Relaxed point defects in In3GaO6 (R-3)

Each is one defect in a periodic cell, named by the atoms that it adds and removes. Nearby atoms may have rearranged, and its site needn't be the most stable one. Unless it was free, the lattice is the bulk crystal's, which may come from another functional.

One interstitial H atom (Ga4HIn12O24), relaxed in r2SCAN with the lattice free:
41
Lattice="0.0206 -5.1822 -7.0871 -4.4686 2.6135 -7.0905 0.0632 0.0457 -21.2947" pbc="T T T"
O -2.706 -2.748 -31.194
O -3.443 -1.098 -29.231
In -3.054 -0.787 -27.095
O -3.837 1.208 -27.139
In -0.735 -2.995 -26.391
O -2.863 -2.74 -26.118
Ga -4.388 -2.534 -24.837
O -0.822 -3.731 -24.273
O -3.469 -1.321 -23.569
In -2.131 0.359 -23.522
Ga -4.405 2.572 -22.997
O -0.873 -1.248 -22.581
In -2.293 -2.848 -22.515
O -3.712 1.041 -22.002
Ga 0.043 0 -21.293
O -2.737 -2.765 -20.462
O -1.487 0.224 -20.047
In -3.62 0.548 -19.917
O -0.522 -3.716 -18.982
In -1.328 -1.712 -19.04
O -3.41 -1.169 -18.432
H -1.621 0.937 -17.449
O -0.993 -1.375 -16.952
O -3.822 1.188 -16.502
In -3.09 -0.851 -16.333
In -0.761 -3.102 -15.511
O -2.905 -2.785 -15.396
O -1.66 0.27 -14.928
O -0.651 -3.573 -13.431
O -3.49 -1.343 -12.982
In -2.144 0.339 -12.83
Ga 0.014 -5.147 -12.387
In -2.263 -2.905 -11.984
O -0.913 -1.213 -11.866
O -3.819 0.983 -11.37
O -1.493 0.235 -9.417
In -3.602 0.596 -9.306
In -1.374 -1.731 -8.512
O -0.594 -3.762 -8.318
O -1.041 -1.33 -6.431
O -1.718 0.195 -4.308

One interstitial H atom (Ga8HIn24O48, charge +1), loosely relaxed in r2SCAN:
81
Lattice="0 0 -10.5782 -8.9399 5.1615 -3.5261 8.9399 5.1615 -3.5261" pbc="T T T"
O 0.591 8.892 -16.379
In -1.382 8.571 -15.437
O 2.76 7.937 -14.821
O -5.176 4.162 -13.366
O 3.781 4.161 -13.362
O -1.025 8.935 -13.347
O 0.588 3.731 -12.883
O -1.543 5.367 -12.906
O 7.417 5.371 -12.852
O 0.949 6.385 -12.855
In -3.669 5.677 -12.77
In 5.286 5.673 -12.752
In 2.292 8.057 -12.754
Ga -4.476 2.594 -12.314
Ga 0.024 10.257 -12.27
In -1.385 3.445 -11.935
In -6.746 4.838 -11.902
In 2.197 4.831 -11.907
In -0.81 7.197 -11.905
O -5.417 6.52 -11.793
O 3.536 6.513 -11.794
O -2.929 7.512 -11.794
O 2.758 2.768 -11.316
O -3.454 3.989 -11.304
O 5.498 3.97 -11.29
O 0.716 8.724 -11.287
Ga -4.462 7.735 -10.557
H 7.318 6.035 -10.287
O -1.004 3.838 -9.884
O -7.244 4.979 -9.827
O 1.719 4.963 -9.822
O -0.688 6.744 -9.833
O 0.973 1.226 -9.374
O -3.882 6.32 -9.318
O 5.103 6.304 -9.349
O 2.951 7.939 -9.326
In 2.305 2.905 -9.246
In -3.095 4.338 -9.238
In 5.83 4.273 -9.2
In 0.825 8.24 -9.218
Ga 0.007 5.183 -8.804
In -0.789 2.138 -8.582
In -5.854 6.007 -8.399
In 3.103 6.01 -8.381
In -2.272 7.42 -8.383
O -2.907 2.385 -8.296
O -5.055 4.015 -8.283
O 3.881 4.015 -8.264
O -0.94 9.096 -8.283
O 0.671 3.54 -7.763
O -1.705 5.344 -7.783
O 7.242 5.385 -7.779
O 1.025 6.537 -7.767
Ga 0.015 10.303 -7.058
Ga -4.458 2.588 -7.05
O -0.872 1.425 -6.468
O -5.522 6.362 -6.335
O 3.469 6.362 -6.31
O -2.761 7.561 -6.315
O 2.954 2.801 -5.793
O -3.526 3.814 -5.801
O 5.431 3.818 -5.818
In 0.876 3.173 -5.703
In -2.197 5.493 -5.718
In 6.754 5.496 -5.688
In 1.398 6.913 -5.704
In -5.295 4.657 -4.863
In 3.686 4.664 -4.851
In -2.335 2.293 -4.781
O -0.921 3.887 -4.811
O -7.413 4.955 -4.792
O -0.587 6.577 -4.77
O 1.557 4.984 -4.744
O 0.949 1.438 -4.333
O -3.787 6.17 -4.266
O 5.177 6.181 -4.238
Ga 0.009 5.167 -3.53
O -2.765 2.406 -2.752
In 1.368 1.744 -2.204
Ga 4.465 2.585 -1.766
O -0.587 1.449 -1.215

One interstitial H atom (Ga8HIn24O48, charge -1), loosely relaxed in r2SCAN:
81
Lattice="0 0 -10.5782 -8.9399 5.1615 -3.5261 8.9399 5.1615 -3.5261" pbc="T T T"
Ga -4.411 7.772 -15.862
In -1.261 8.728 -15.425
O 2.688 7.957 -14.844
Ga -0.003 5.194 -14.085
O -5.22 4.191 -13.353
O 3.79 4.168 -13.38
O -1.045 8.878 -13.275
O 7.347 5.371 -13.109
O 0.596 3.752 -12.851
O -1.554 5.364 -12.849
In 5.282 5.695 -12.791
O 0.952 6.391 -12.845
In -3.702 5.669 -12.729
In 2.285 8.082 -12.747
Ga -4.525 2.621 -12.336
In -1.393 3.42 -11.91
In 2.209 4.842 -11.921
In -6.932 4.87 -11.898
In -0.831 7.209 -11.89
O -5.48 6.504 -11.778
O 3.533 6.522 -11.81
O -2.975 7.51 -11.786
O 2.818 2.799 -11.33
O -3.469 3.971 -11.283
O 5.545 4.017 -11.318
H -8.933 5.164 -11.316
O 0.702 8.73 -11.296
O 1.714 4.96 -9.855
O -1.018 3.713 -9.829
O -0.699 6.68 -9.844
O -7.164 4.981 -9.747
O 0.976 1.279 -9.59
In 2.29 2.904 -9.266
O -3.867 6.298 -9.322
O 5.058 6.305 -9.317
O 2.949 7.933 -9.324
In -3.058 4.285 -9.203
In 5.856 4.306 -9.221
In 0.825 8.214 -9.247
Ga -0.005 5.098 -8.811
In -0.751 1.891 -8.372
In -5.827 6.001 -8.363
In 3.088 5.991 -8.395
In -2.264 7.41 -8.384
O -0.948 9.087 -8.408
O -2.891 2.329 -8.252
O -5.015 3.994 -8.26
O 3.88 4.006 -8.286
O 0.706 3.514 -7.792
O -1.703 5.335 -7.757
O 7.208 5.351 -7.77
O 1.013 6.484 -7.804
Ga -4.441 2.57 -7.03
Ga 4.443 2.565 -7.031
O -5.435 6.379 -6.317
O 3.438 6.363 -6.328
O -2.705 7.588 -6.303
O -0.73 1.63 -6.222
O 0.615 8.84 -6.062
O 2.93 2.793 -5.79
O -3.52 3.828 -5.795
O 5.394 3.805 -5.799
In 0.801 3.1 -5.694
In -2.181 5.534 -5.679
In 6.7 5.504 -5.721
In 1.369 6.891 -5.741
Ga 0 0.002 -5.274
In -5.284 4.66 -4.857
In 3.644 4.656 -4.868
O -7.396 4.96 -4.883
In -2.282 2.278 -4.838
O 1.528 4.962 -4.76
O -0.95 3.984 -4.735
O -0.569 6.657 -4.728
O 5.109 6.206 -4.277
O 1.028 1.407 -4.243
O -3.769 6.183 -4.231
O -2.807 2.43 -2.792
In 1.414 1.771 -2.194
O -0.599 1.442 -1.356
Ga -0.001 0.001 -0.142

One interstitial Li atom (Ga8In24LiO48, charge +1), loosely relaxed in r2SCAN:
81
Lattice="0 0 -10.5782 -8.9399 5.1615 -3.5261 8.9399 5.1615 -3.5261" pbc="T T T"
O 0.582 8.923 -16.237
In -1.503 8.451 -15.491
O 2.813 7.917 -14.843
O 3.758 4.149 -13.374
O -0.992 8.984 -13.434
O 0.586 3.724 -12.882
O -1.515 5.38 -12.893
O 0.945 6.402 -12.896
In -3.614 5.693 -12.813
In 5.285 5.664 -12.751
In 2.276 8.071 -12.786
O 7.436 5.36 -12.709
In -6.567 4.797 -11.964
In -1.376 3.436 -11.943
In 2.186 4.837 -11.921
O -5.37 6.525 -11.865
In -0.796 7.235 -11.932
O 3.522 6.517 -11.826
O -2.905 7.553 -11.84
O 2.723 2.753 -11.297
O 5.449 3.93 -11.317
O -3.452 3.982 -11.348
O 0.705 8.756 -11.295
Ga 4.453 7.749 -10.602
Ga 0 0.001 -10.493
O -1.019 3.845 -9.891
O -7.285 4.976 -9.908
O 1.713 4.997 -9.848
O -0.693 6.785 -9.847
O -3.901 6.324 -9.367
O 5.07 6.306 -9.37
O 2.93 7.956 -9.355
In -3.123 4.35 -9.288
In 5.851 4.319 -9.26
O 0.922 1.207 -9.187
In 2.262 2.916 -9.226
In 0.812 8.28 -9.205
Ga 0.007 5.218 -8.831
In -0.871 2.241 -8.439
In -5.867 6.019 -8.405
In 3.095 6.014 -8.395
In -2.287 7.415 -8.416
O -2.965 2.413 -8.341
O -5.089 4.034 -8.314
O 3.881 4.016 -8.302
O -0.95 9.1 -8.209
O 0.679 3.642 -7.792
O -1.723 5.343 -7.822
O 7.229 5.336 -7.769
O 1.021 6.589 -7.771
Li -0.003 0.002 -7.587
Ga 4.482 2.594 -7.076
O -0.665 1.531 -6.383
O -2.818 7.522 -6.364
O -5.528 6.334 -6.32
O 3.47 6.344 -6.322
O 2.924 2.782 -5.843
O -3.525 3.786 -5.842
O 5.423 3.81 -5.831
In -2.204 5.446 -5.762
In 0.814 3.1 -5.734
In 6.764 5.483 -5.68
In 1.394 6.909 -5.699
Ga 4.513 7.71 -5.305
Ga 0.001 0.002 -5.155
In -2.278 2.235 -4.88
In -5.277 4.638 -4.891
In 3.659 4.638 -4.869
O -0.948 3.902 -4.787
O 1.536 4.957 -4.775
O -0.605 6.551 -4.815
O -7.405 4.952 -4.684
O -3.766 6.163 -4.296
O 1.006 1.397 -4.243
O 5.195 6.145 -4.245
Ga 0.004 5.147 -3.55
O -2.719 2.371 -2.796
O -5.103 4.123 -2.838
In 1.365 1.727 -2.153
Ga 4.419 2.562 -1.779
O -0.585 1.436 -1.157

One interstitial Na atom (Ga8In24NaO48, charge +1), loosely relaxed in r2SCAN:
81
Lattice="0 0 -10.5782 -8.9399 5.1615 -3.5261 8.9399 5.1615 -3.5261" pbc="T T T"
O 0.603 8.907 -16.296
In -1.525 8.43 -15.508
O 2.811 7.917 -14.844
O 3.757 4.149 -13.377
O -1.027 8.923 -13.387
O 0.588 3.731 -12.879
O -1.515 5.385 -12.889
O 0.95 6.408 -12.893
O 7.41 5.35 -12.77
In -3.611 5.696 -12.815
In 5.278 5.663 -12.761
In 2.29 8.072 -12.775
In -1.378 3.438 -11.953
In -6.538 4.789 -11.981
In 2.186 4.841 -11.924
O -5.377 6.526 -11.872
In -0.8 7.229 -11.921
O 3.527 6.514 -11.822
O -2.918 7.54 -11.819
O -3.457 3.983 -11.351
O 2.731 2.761 -11.302
O 5.449 3.932 -11.319
O 0.713 8.751 -11.282
Ga 4.463 7.742 -10.596
Ga 0 0.001 -10.526
O -1.023 3.858 -9.903
O -7.217 4.975 -9.859
O 1.714 4.998 -9.852
O -0.692 6.781 -9.844
O -3.905 6.322 -9.363
O 5.073 6.299 -9.366
O 2.935 7.951 -9.353
In -3.128 4.35 -9.29
O 0.925 1.234 -9.245
In 2.264 2.923 -9.235
In 5.845 4.306 -9.249
In 0.818 8.272 -9.201
Ga 0.009 5.218 -8.834
In -0.878 2.271 -8.456
In -5.859 6.019 -8.394
In 3.097 6.012 -8.398
In -2.287 7.413 -8.426
O -2.963 2.406 -8.348
O -5.07 4.029 -8.294
O 3.877 4.014 -8.298
O -0.95 9.096 -8.228
O 0.68 3.642 -7.794
O -1.722 5.338 -7.825
O 7.223 5.331 -7.757
O 1.024 6.58 -7.777
Na -0.002 0.002 -7.609
Ga 4.471 2.589 -7.07
O -2.828 7.511 -6.377
O -0.699 1.592 -6.335
O -5.525 6.336 -6.318
O 3.47 6.343 -6.325
O 2.917 2.783 -5.84
O -3.521 3.783 -5.839
O 5.416 3.808 -5.828
In -2.202 5.442 -5.764
In 0.806 3.113 -5.723
In 6.755 5.48 -5.677
In 1.398 6.903 -5.709
Ga 4.513 7.708 -5.309
Ga 0.003 0.002 -5.097
In -2.281 2.242 -4.87
In -5.274 4.638 -4.9
In 3.656 4.637 -4.871
O -0.953 3.921 -4.766
O 1.537 4.961 -4.771
O -0.601 6.556 -4.822
O -7.401 4.954 -4.703
O 5.185 6.148 -4.251
O -3.762 6.166 -4.298
O 1.007 1.407 -4.23
Ga 0.004 5.159 -3.544
O -5.09 4.12 -2.85
O -2.722 2.371 -2.794
In 1.369 1.736 -2.149
Ga 4.418 2.563 -1.781
O -0.588 1.439 -1.177

One interstitial Ag atom (AgGa8In24O48, charge +1), loosely relaxed in r2SCAN:
81
Lattice="0 0 -10.5782 -8.9399 5.1615 -3.5261 8.9399 5.1615 -3.5261" pbc="T T T"
O 0.62 8.888 -16.414
In -1.511 8.445 -15.528
O 2.787 7.917 -14.847
Ga 0.008 5.179 -14.097
O 3.76 4.149 -13.367
O -1.113 8.789 -13.316
O 0.594 3.741 -12.857
O 7.39 5.347 -12.886
O -1.519 5.377 -12.869
O 0.959 6.411 -12.868
In -3.617 5.7 -12.796
In 5.27 5.667 -12.759
In 2.322 8.065 -12.756
In -6.552 4.79 -12.002
In -1.384 3.434 -11.947
In 2.192 4.843 -11.911
O -5.395 6.528 -11.862
In -0.808 7.186 -11.881
O 3.532 6.511 -11.802
O -2.939 7.518 -11.77
O 2.755 2.774 -11.292
O -3.465 3.983 -11.332
O 5.468 3.953 -11.319
O 0.722 8.733 -11.264
Ga 4.482 7.731 -10.574
O -1.024 3.856 -9.899
O -7.046 4.963 -9.793
O 1.718 4.997 -9.842
O -0.68 6.76 -9.823
O 0.938 1.256 -9.362
In -3.123 4.341 -9.27
O -3.892 6.32 -9.344
O 5.075 6.292 -9.343
O 2.945 7.942 -9.332
In 2.277 2.93 -9.232
In 5.827 4.286 -9.229
In 0.834 8.249 -9.183
Ga 0.012 5.2 -8.818
In -0.869 2.257 -8.478
Ga -8.939 5.16 -8.469
In -5.815 6.03 -8.355
In 3.101 6.007 -8.385
In -2.277 7.409 -8.419
O -2.952 2.386 -8.339
O 3.877 4.012 -8.275
O -0.945 9.092 -8.274
O -5.036 4.019 -8.244
O 0.693 3.618 -7.795
O -1.714 5.33 -7.806
O 1.028 6.553 -7.767
O 7.205 5.336 -7.738
Ag 0.003 0.007 -7.432
Ga 4.457 2.58 -7.046
O -2.819 7.51 -6.371
O -0.772 1.743 -6.267
O 3.47 6.34 -6.316
O -5.51 6.356 -6.299
O 2.913 2.786 -5.816
O -3.523 3.793 -5.821
O 5.408 3.805 -5.806
In 0.799 3.14 -5.704
In -2.192 5.448 -5.744
In 6.73 5.481 -5.658
In 1.401 6.891 -5.707
Ga 4.498 7.716 -5.293
In -5.273 4.647 -4.896
In 3.653 4.637 -4.859
In -2.311 2.274 -4.83
O -0.586 6.574 -4.81
O -0.957 3.953 -4.716
O -7.395 4.959 -4.749
O 1.539 4.964 -4.75
O -3.756 6.174 -4.28
O 1.019 1.418 -4.213
O 5.163 6.159 -4.242
O -2.743 2.374 -2.773
O -5.089 4.126 -2.846
In 1.384 1.759 -2.132
Ga 4.437 2.573 -1.765
O -0.592 1.44 -1.223
Ga 0.002 0.003 -0.002

One interstitial Ag atom (AgGa8In24O48, charge +3, atomic moments summing to 1.9 μB), loosely relaxed in r2SCAN:
81
Lattice="0 0 -10.5782 -8.9399 5.1615 -3.5261 8.9399 5.1615 -3.5261" pbc="T T T"
O 0.601 8.927 -16.285
In -1.602 8.341 -15.534
O 2.803 7.92 -14.851
O 3.738 4.143 -13.356
O -1.033 8.936 -13.4
O 0.581 3.723 -12.876
O -1.51 5.377 -12.91
O 0.938 6.403 -12.899
O 7.427 5.342 -12.757
In -3.589 5.707 -12.845
In 2.29 8.036 -12.775
In 5.238 5.663 -12.739
In -1.386 3.439 -11.963
In -6.423 4.767 -12.012
In 2.164 4.835 -11.907
O -5.363 6.543 -11.895
In -0.79 7.174 -11.888
O -2.888 7.558 -11.851
O 3.507 6.514 -11.803
O -3.474 3.993 -11.367
O 2.716 2.757 -11.271
O 5.455 3.935 -11.323
O 0.708 8.729 -11.283
Ga -0.002 0.004 -10.575
Ga 4.443 7.752 -10.603
O -1.023 3.903 -9.934
O -7.22 4.964 -9.874
O 1.717 5.017 -9.83
O -0.679 6.795 -9.824
O -3.9 6.329 -9.386
O 5.073 6.312 -9.374
O 2.933 7.961 -9.352
In -3.147 4.363 -9.318
O 0.91 1.222 -9.231
In 2.285 2.958 -9.212
In 5.813 4.325 -9.248
In 0.83 8.266 -9.185
Ga 0.017 5.24 -8.828
In -0.917 2.382 -8.483
O -2.985 2.409 -8.37
In 3.104 6.032 -8.38
In -5.817 6.054 -8.364
In -2.285 7.406 -8.436
O -5.102 4.044 -8.324
O 3.887 4.03 -8.278
O -0.95 9.092 -8.216
O 0.681 3.634 -7.798
O -1.721 5.319 -7.84
O 7.205 5.348 -7.758
O 1.027 6.595 -7.745
Ag -0.001 0.002 -7.615
Ga 4.492 2.599 -7.076
O -2.866 7.489 -6.408
O -0.687 1.593 -6.35
O -5.543 6.341 -6.299
O 3.484 6.329 -6.303
O -3.531 3.783 -5.862
O 2.928 2.776 -5.848
O 5.426 3.805 -5.828
In -2.202 5.418 -5.792
In 0.838 3.13 -5.722
In 6.742 5.474 -5.66
In 1.417 6.867 -5.687
Ga 4.528 7.69 -5.301
Ga 0.002 0.002 -4.945
In -5.27 4.644 -4.911
In 3.671 4.62 -4.855
In -2.333 2.261 -4.838
O -0.95 3.885 -4.795
O 1.545 4.945 -4.75
O -0.593 6.537 -4.84
O -7.398 4.957 -4.69
O -3.746 6.175 -4.316
O 1.028 1.413 -4.232
O 5.195 6.137 -4.219
Ga 0.006 5.136 -3.546
O -5.05 4.098 -2.882
O -2.718 2.355 -2.773
In 1.369 1.75 -2.133
Ga 4.394 2.559 -1.776
O -0.593 1.441 -1.165

One interstitial Ag atom (AgGa8In24O48, charge +2, atomic moments summing to 0.9 μB), loosely relaxed in r2SCAN:
81
Lattice="0 0 -10.5782 -8.9399 5.1615 -3.5261 8.9399 5.1615 -3.5261" pbc="T T T"
O 0.616 8.909 -16.349
In -1.553 8.366 -15.47
O 2.796 7.939 -14.845
O 3.765 4.15 -13.356
O -1.078 8.836 -13.307
O 0.591 3.726 -12.865
O -1.513 5.374 -12.888
O 0.947 6.395 -12.877
In -3.603 5.701 -12.81
In 2.286 8.042 -12.77
O 7.449 5.349 -12.739
In 5.266 5.665 -12.727
In -1.383 3.435 -11.953
In -6.496 4.787 -12.049
Ga -0.025 10.303 -12.013
In 2.186 4.837 -11.907
O -5.385 6.527 -11.86
In -0.806 7.177 -11.876
O 3.523 6.516 -11.807
O -2.929 7.519 -11.782
O 2.752 2.772 -11.289
O 5.467 3.945 -11.306
O -3.464 3.987 -11.342
O 0.725 8.728 -11.265
Ga 0.015 0.014 -10.572
Ga 4.455 7.742 -10.59
O -1.021 3.898 -9.917
O -7.226 4.966 -9.855
O 1.723 5.011 -9.833
O -0.681 6.789 -9.812
O 0.944 1.281 -9.36
O 5.074 6.296 -9.361
In -3.135 4.36 -9.29
O -3.904 6.324 -9.336
O 2.943 7.953 -9.339
In 2.29 2.948 -9.229
In 5.822 4.291 -9.215
In 0.833 8.264 -9.179
Ga 0.021 5.232 -8.818
In -0.873 2.352 -8.479
In -5.836 6.037 -8.354
In 3.108 6.021 -8.375
In -2.28 7.413 -8.411
O -2.959 2.408 -8.35
O -5.096 4.032 -8.309
O 3.88 4.019 -8.261
O -0.948 9.103 -8.224
O 0.694 3.638 -7.781
O -1.713 5.328 -7.816
O 1.036 6.581 -7.752
O 7.192 5.34 -7.735
Ag -0.001 0.023 -7.567
Ga 4.469 2.582 -7.044
O -2.824 7.508 -6.369
O -0.723 1.649 -6.291
O -5.518 6.348 -6.297
O 3.484 6.336 -6.295
O -3.524 3.787 -5.852
O 2.915 2.773 -5.818
O 5.415 3.803 -5.803
In -2.192 5.431 -5.763
In 0.817 3.126 -5.699
In 6.735 5.478 -5.655
In 1.415 6.88 -5.692
Ga 4.519 7.706 -5.285
In -5.263 4.647 -4.905
In -2.323 2.26 -4.835
O -0.956 3.912 -4.752
In 3.667 4.627 -4.846
O -0.577 6.543 -4.82
O -7.389 4.956 -4.72
O 1.548 4.951 -4.744
O -3.742 6.174 -4.291
O 1.019 1.391 -4.215
O 5.194 6.15 -4.209
Ga 0.009 5.148 -3.529
O -5.059 4.109 -2.868
O -2.734 2.366 -2.771
In 1.38 1.751 -2.126
Ga 4.425 2.567 -1.769
O -0.6 1.438 -1.191

One interstitial P atom (Ga8In24O48P, charge -1), loosely relaxed in r2SCAN:
81
Lattice="0 0 -10.5782 -8.9399 5.1615 -3.5261 8.9399 5.1615 -3.5261" pbc="T T T"
O 0.597 8.915 -16.421
In -1.416 8.573 -15.541
O 5.078 6.221 -14.808
O 2.715 7.947 -14.826
Ga 0.009 5.218 -14.096
O -1.079 8.436 -13.491
O 3.734 4.154 -13.387
O -5.217 4.207 -13.338
O 7.311 5.29 -13.193
O -1.555 5.381 -12.867
O 0.994 6.383 -12.858
O 0.592 3.767 -12.84
In 5.264 5.658 -12.759
In -3.684 5.729 -12.741
In 2.352 8.064 -12.735
Ga -4.524 2.641 -12.3
In -1.399 3.461 -11.96
In 2.209 4.844 -11.911
In -0.815 7.159 -11.893
In -6.818 4.892 -11.843
O 3.54 6.52 -11.767
O -5.441 6.552 -11.784
O -2.945 7.555 -11.743
O 5.435 3.961 -11.363
O 2.767 2.779 -11.309
O -3.483 4.03 -11.287
O 0.748 8.686 -11.266
P 7.987 5.641 -10.272
O -1.008 3.817 -9.904
O 1.739 5.004 -9.851
O -0.674 6.699 -9.843
O -6.987 4.957 -9.727
O 0.995 1.24 -9.489
In 5.966 4.346 -9.279
O -3.859 6.335 -9.335
O 5.041 6.361 -9.265
O 2.945 7.958 -9.31
In 2.331 2.933 -9.245
In -3.094 4.329 -9.23
In 0.848 8.2 -9.21
Ga 0.027 5.146 -8.813
In -0.806 2.082 -8.673
Ga -8.76 5.135 -8.466
O -2.94 2.356 -8.394
In 3.112 6.006 -8.381
In -5.768 6.059 -8.365
In -2.251 7.404 -8.402
O 3.939 4.042 -8.309
O -0.902 9.047 -8.347
O -4.99 4.025 -8.193
O 0.753 3.565 -7.851
O -1.692 5.318 -7.789
O 1.025 6.523 -7.775
O 7.262 5.405 -7.57
Ga 0.034 10.286 -7.125
Ga -4.41 2.583 -7.019
Ga 4.476 2.633 -7.041
O -1.039 2.197 -6.398
O -2.782 7.509 -6.351
O -5.489 6.375 -6.303
O 3.443 6.387 -6.315
O 2.916 2.824 -5.83
O -3.532 3.834 -5.765
In 0.78 3.188 -5.734
O 5.397 3.818 -5.736
In -2.183 5.465 -5.706
In 1.389 6.929 -5.718
In 6.701 5.509 -5.566
In 3.632 4.673 -4.859
O -0.559 6.567 -4.875
In -5.292 4.661 -4.841
O -7.408 4.963 -4.842
O 1.533 4.976 -4.77
In -2.351 2.299 -4.709
O -0.959 3.972 -4.624
O 1.052 1.502 -4.24
O -3.784 6.177 -4.242
O -2.821 2.453 -2.698
In 1.388 1.793 -2.152
Ga 4.469 2.583 -1.766
O -0.58 1.472 -1.248

One interstitial P atom (Ga8In24O48P, charge +1), loosely relaxed in r2SCAN:
81
Lattice="0 0 -10.5782 -8.9399 5.1615 -3.5261 8.9399 5.1615 -3.5261" pbc="T T T"
O 0.591 8.879 -16.531
In -1.41 8.58 -15.639
O 2.71 7.941 -14.864
O 5.098 6.222 -14.81
Ga -0.008 5.197 -14.099
O -1.105 8.903 -13.528
O -5.191 4.189 -13.391
O 3.743 4.185 -13.365
O 7.365 5.384 -13.009
O -1.551 5.4 -12.891
O 0.932 6.476 -12.877
O 0.582 3.808 -12.815
In -3.673 5.713 -12.781
In 5.248 5.702 -12.76
In 2.339 8.113 -12.774
Ga -4.518 2.625 -12.338
Ga 4.478 2.613 -12.346
In -1.414 3.459 -11.954
In -6.766 4.868 -12.003
In 2.181 4.9 -11.895
O -5.413 6.569 -11.862
In -0.816 7.19 -11.875
O 3.507 6.554 -11.79
O -2.91 7.581 -11.808
O 5.491 4.007 -11.354
O 2.799 2.832 -11.288
O -3.485 4.013 -11.322
O 0.746 8.675 -11.164
P 8.878 5.196 -10.135
O -1.032 3.809 -9.894
O -6.904 5.03 -9.879
O 1.705 4.997 -9.826
O -0.702 6.714 -9.825
O 0.959 1.271 -9.488
O -3.876 6.334 -9.368
In -3.117 4.332 -9.253
In 5.794 4.306 -9.27
O 5.083 6.304 -9.339
O 2.96 7.932 -9.278
In 2.281 2.939 -9.236
In 0.841 8.172 -9.105
Ga -0.018 5.146 -8.809
In -0.836 2.097 -8.59
In 3.098 6.005 -8.364
In -2.28 7.416 -8.429
O -2.953 2.383 -8.337
O 3.882 4.035 -8.274
In -5.779 6.063 -8.347
O -0.956 9.102 -8.341
O -5.036 4.04 -8.207
O 0.67 3.545 -7.803
O -1.731 5.33 -7.794
O 1.001 6.492 -7.749
O 7.137 5.358 -7.641
Ga -4.455 2.592 -7.034
Ga 4.452 2.602 -7.049
O -0.869 1.6 -6.486
O -2.784 7.556 -6.372
O -5.471 6.394 -6.296
O 3.448 6.358 -6.309
O 2.898 2.802 -5.818
O -3.525 3.814 -5.796
O 5.369 3.817 -5.771
In 0.8 3.151 -5.729
In -2.201 5.486 -5.729
In 1.377 6.902 -5.699
In 6.639 5.526 -5.581
In -5.287 4.672 -4.882
In -2.345 2.285 -4.807
O -0.943 3.9 -4.759
In 3.619 4.659 -4.846
O -7.411 4.98 -4.841
O -0.605 6.595 -4.801
O 1.51 4.967 -4.747
Ga 0.029 0.024 -4.43
O -3.762 6.195 -4.272
O 1.044 1.537 -4.121
O -2.808 2.435 -2.767
In 1.433 1.848 -2.058
O -0.607 1.466 -1.288
Ga 0.004 0.015 -0.084

One interstitial P atom (Ga8In24O48P, charge +3), loosely relaxed in r2SCAN:
81
Lattice="0 0 -10.5782 -8.9399 5.1615 -3.5261 8.9399 5.1615 -3.5261" pbc="T T T"
Ga -4.43 7.758 -15.857
In -1.395 8.557 -15.716
O 2.686 8.056 -14.862
O 5.081 6.217 -14.807
O -0.862 9.155 -13.408
O 3.786 4.168 -13.346
O 7.364 5.388 -13.069
O -1.537 5.355 -12.916
O 0.931 6.427 -12.88
O 0.606 3.772 -12.844
In -3.649 5.695 -12.808
In 5.266 5.693 -12.764
In 2.287 8.047 -12.788
Ga -4.505 2.611 -12.33
In -6.725 4.838 -12.205
In -1.403 3.426 -11.976
In 2.2 4.86 -11.89
O -2.86 7.582 -11.871
O -5.421 6.499 -11.828
O 3.524 6.54 -11.81
In -0.798 7.091 -11.837
O 2.845 2.819 -11.28
O -3.477 4.004 -11.343
O 5.622 3.968 -11.337
O 0.706 8.659 -11.207
P -8.92 5.167 -10.527
O -1.028 3.807 -9.927
O -7.488 5.003 -9.823
O 1.717 4.966 -9.821
O -0.676 6.691 -9.811
O 0.984 1.265 -9.57
O -3.871 6.318 -9.39
O 5.101 6.304 -9.351
In -3.111 4.319 -9.281
In 5.829 4.322 -9.267
O 2.961 7.912 -9.321
In 2.299 2.923 -9.238
In 0.854 8.147 -9.113
Ga -0.008 5.121 -8.807
In -0.828 2.096 -8.667
In 3.109 5.991 -8.363
In -2.269 7.399 -8.448
O -0.958 9.09 -8.394
O -2.92 2.385 -8.304
O 3.905 4.004 -8.286
O -5.135 4.056 -8.338
In -5.746 6.088 -8.312
Ga -8.927 5.161 -7.915
O 0.628 3.475 -7.813
O -1.731 5.312 -7.816
O 1.018 6.451 -7.753
O 7.158 5.377 -7.693
Ga -4.477 2.584 -7.065
Ga 4.476 2.585 -7.068
O -0.58 1.346 -6.354
O -2.781 7.535 -6.4
O -5.458 6.396 -6.286
O 3.438 6.359 -6.29
O 0.59 8.837 -6.041
O -3.535 3.814 -5.864
O 2.909 2.757 -5.826
O 5.37 3.804 -5.801
In -2.186 5.472 -5.756
In 0.83 3.122 -5.742
In 1.378 6.874 -5.71
In 6.627 5.51 -5.6
In -5.275 4.661 -4.925
O -7.396 4.955 -4.868
In -2.394 2.306 -4.79
O -0.942 3.849 -4.816
In 3.635 4.638 -4.838
O 1.517 4.943 -4.757
O -0.604 6.6 -4.777
O -3.736 6.171 -4.291
O 1.078 1.455 -4.153
Ga 8.933 5.163 -3.677
Ga 0.001 5.152 -3.539
O -5.137 4.15 -2.875
O -2.812 2.401 -2.765
In 1.455 1.831 -2.06
O -0.599 1.445 -1.34
